Relaxed structures: In0.0625Ga0.9375As0.625P0.375/Al0.5Ga0.5As0.8125Sb0.1875 on GaAs(110)

Each layer is strained to the substrate's lattice, and an alloy is one quasirandom cell.

Bulk In0.0625Ga0.9375As0.625P0.375, strained in its (110) plane (10 As, 15 Ga, 1 In and 6 P atoms), relaxed in r2SCAN+rVV10:
32
Lattice="7.9917 0 0 0 11.302 0 0 0 7.874" pbc="T T T"
Ga 4.045 0.003 1.033
P 1.999 4.219 1.002
P 5.993 4.221 0.998
Ga 3.997 5.559 0.992
Ga 7.99 5.562 0.992
As 2.09 9.835 0.995
P 5.898 9.834 0.997
In 7.945 11.3 1.026
P 4.012 1.444 2.937
Ga 2.013 2.802 2.923
As 7.974 7.044 2.939
Ga 5.975 8.472 2.919
P 7.981 1.529 3.022
Ga 5.982 2.845 2.965
As 4.009 7.02 2.953
Ga 2.011 8.424 2.968
Ga 3.998 0.057 4.873
Ga 7.99 0.068 4.872
As 2.012 4.247 4.91
P 5.982 4.239 4.908
Ga 4.051 5.605 4.916
Ga 7.938 5.611 4.916
As 1.995 9.922 4.904
As 5.995 9.922 4.905
As 7.982 1.523 6.819
As 4.012 1.438 6.906
Ga 2.017 2.87 6.928
Ga 5.98 2.912 6.879
As 4.009 7.021 6.891
As 7.974 7.046 6.905
Ga 2.011 8.445 6.87
Ga 5.973 8.493 6.923

A superlattice of the two layers (16 Al, 46 As, 46 Ga, 2 In, 12 P and 6 Sb atoms), relaxed in r2SCAN:
128
Lattice="7.9917 0 0 0 11.302 0 0 0 32.1837" pbc="T T T"
Ga 7.984 5.555 0.934
P 2.014 4.234 0.967
P 5.974 4.232 0.987
Ga 3.998 5.579 0.963
As 2.105 9.798 0.96
P 5.875 9.792 0.969
Ga 4.044 11.291 0.999
In 7.939 11.211 1.081
P 4.011 1.43 2.902
Ga 2.013 2.788 2.88
Ga 5.979 2.835 2.937
As 4.005 7.004 2.942
As 7.967 7.027 2.896
Ga 2.01 8.4 2.939
Ga 5.961 8.452 2.897
P 7.979 1.514 3.015
Ga 3.996 0.042 4.841
Ga 7.989 0.064 4.875
As 2.006 4.223 4.877
P 5.983 4.22 4.884
Ga 4.047 5.576 4.895
Ga 7.936 5.596 4.881
As 1.99 9.91 4.873
As 5.996 9.912 4.875
As 7.979 1.506 6.828
Ga 2.009 8.433 6.842
As 4.009 1.423 6.877
Ga 2.013 2.855 6.903
Ga 5.978 2.896 6.854
As 4.005 7.004 6.868
As 7.973 7.031 6.874
Ga 5.971 8.477 6.886
P 5.992 4.212 8.835
Ga 7.99 5.551 8.843
P 5.896 9.817 8.831
P 1.998 4.206 8.85
Ga 3.996 5.548 8.852
As 2.091 9.811 8.854
Ga 4.044 11.29 8.882
In 7.946 11.281 8.912
Ga 5.972 8.456 10.747
P 4.016 1.436 10.785
Ga 2.013 2.785 10.769
Ga 5.981 2.846 10.8
As 4.016 6.988 10.83
As 7.968 7.022 10.8
Ga 2.013 8.389 10.825
P 7.976 1.523 10.907
Ga 3.989 0.039 12.716
As 1.996 9.92 12.732
As 5.996 9.918 12.713
Ga 0.008 0.048 12.752
As 2.007 4.228 12.755
P 5.988 4.217 12.753
Ga 4.04 5.585 12.819
Ga 7.95 5.588 12.786
Ga 5.993 2.795 14.644
As 3.97 1.425 14.746
Ga 5.995 8.435 14.666
Ga 1.997 8.535 14.741
As 0.026 1.431 14.76
Ga 1.998 2.868 14.768
As 0.029 7.064 14.755
As 3.967 7.075 14.762
Al 0.103 0.116 16.809
Ga 3.92 0.09 16.813
As 1.996 4.238 16.832
Sb 5.995 4.235 16.799
Al 3.899 5.745 16.819
Al 0.095 5.756 16.832
As 1.995 9.897 16.813
Sb 6.007 9.893 16.808
As 0.035 1.424 18.87
As 3.962 1.414 18.899
Al 2.004 2.872 18.894
As 0.034 7.071 18.905
As 3.959 7.072 18.87
Ga 5.981 8.413 18.93
Al 2.005 8.518 18.864
Al 5.988 2.765 18.958
Ga 0.013 11.219 20.797
As 2.013 4.277 20.898
As 5.976 4.279 20.889
Al 0.016 5.665 20.919
Ga 3.978 5.692 20.883
As 2.016 9.862 20.89
As 5.974 9.861 20.891
Ga 3.975 11.3 20.912
Sb 0.021 1.42 22.898
As 3.949 1.419 22.931
Ga 5.89 2.859 22.87
Al 2.088 2.971 22.949
As 0.033 7.065 22.937
As 3.97 7.07 22.922
Ga 5.996 8.433 22.88
Ga 2.001 8.52 22.933
Ga 3.926 0.095 25.015
As 2.015 4.263 25.045
Al 0.096 5.759 25.019
Al 3.907 5.778 25.018
As 2.029 9.866 25.018
Sb 5.993 9.867 25.044
Al 0.118 0.036 25.094
Sb 5.984 4.249 25.05
As 0.043 1.412 27.089
As 3.96 1.405 27.108
Al 2.009 2.874 27.104
As 0.039 7.071 27.098
As 3.959 7.079 27.081
Al 2.012 8.52 27.082
Al 5.99 2.748 27.196
Ga 5.98 8.406 27.18
Ga 0.009 11.218 29.019
Ga 3.987 0.001 29.131
As 2.017 4.271 29.118
As 5.975 4.27 29.123
Al 0.006 5.664 29.109
Ga 3.992 5.679 29.065
As 2.018 9.849 29.126
As 5.976 9.851 29.15
Sb 7.988 1.488 31.054
As 4.005 7.001 31.125
As 7.974 7.038 31.145
Ga 2.013 8.421 31.132
As 4.004 1.411 31.162
Al 2.118 2.947 31.173
Ga 5.89 2.951 31.184
Ga 5.969 8.47 31.19
